Relaxed point defects in Nb2C (P-31m)

Each is one defect in a periodic cell, named by the atoms that it adds and removes. Nearby atoms may have rearranged, and its site needn't be the most stable one. Unless it was free, the lattice is the bulk crystal's, which may come from another functional.

Cr in place of one Nb atom (C18CrNb35), relaxed in PBEsol:
54
Lattice="0 9.3288 0 8.0789 -4.6644 0 0 0 -9.8499" pbc="T T T"
C 0.112 0 -9.769
C 2.692 4.664 -9.848
Nb 7.183 -3.11 -8.603
Nb 4.45 -1.556 -8.625
Nb 7.197 0 -8.617
Nb 4.45 1.556 -8.625
Nb 1.779 3.068 -8.64
Nb 7.183 3.11 -8.603
Nb 4.502 4.664 -8.622
Nb 1.779 6.261 -8.64
Cr 1.822 0 -8.547
C 8.076 -1.554 -7.394
C 2.638 -1.494 -7.445
C 2.638 1.494 -7.445
C 8.076 1.554 -7.394
C 5.368 3.101 -7.398
C 5.368 6.228 -7.398
Nb 6.282 -1.57 -6.162
Nb 3.55 0 -6.178
Nb 0.886 1.555 -6.176
Nb 6.282 1.57 -6.162
Nb 3.565 3.077 -6.181
Nb 0.878 4.664 -6.164
Nb 3.565 6.251 -6.181
Nb 0.886 7.774 -6.176
Nb 6.236 4.664 -6.148
C 5.378 0 -4.93
C 2.698 4.664 -4.936
C 8.068 4.664 -4.924
Nb 7.184 -3.092 -3.685
Nb 4.489 -1.572 -3.689
Nb 1.816 0 -3.691
Nb 7.206 0 -3.69
Nb 4.489 1.572 -3.689
Nb 1.791 3.09 -3.695
Nb 7.184 3.092 -3.685
Nb 4.515 4.664 -3.7
Nb 1.791 6.239 -3.695
C 5.405 -3.119 -2.455
C 2.705 -1.556 -2.459
C 2.705 1.556 -2.459
C 0.013 3.106 -2.453
C 5.405 3.119 -2.455
C 0.013 6.223 -2.453
Nb 6.303 -1.573 -1.224
Nb 3.557 0 -1.211
Nb 0.935 1.566 -1.202
Nb 6.303 1.573 -1.224
Nb 3.616 3.103 -1.239
Nb 0.882 4.664 -1.232
Nb 6.309 4.664 -1.212
Nb 3.616 6.226 -1.239
Nb 0.935 7.763 -1.202
C 5.38 0 0
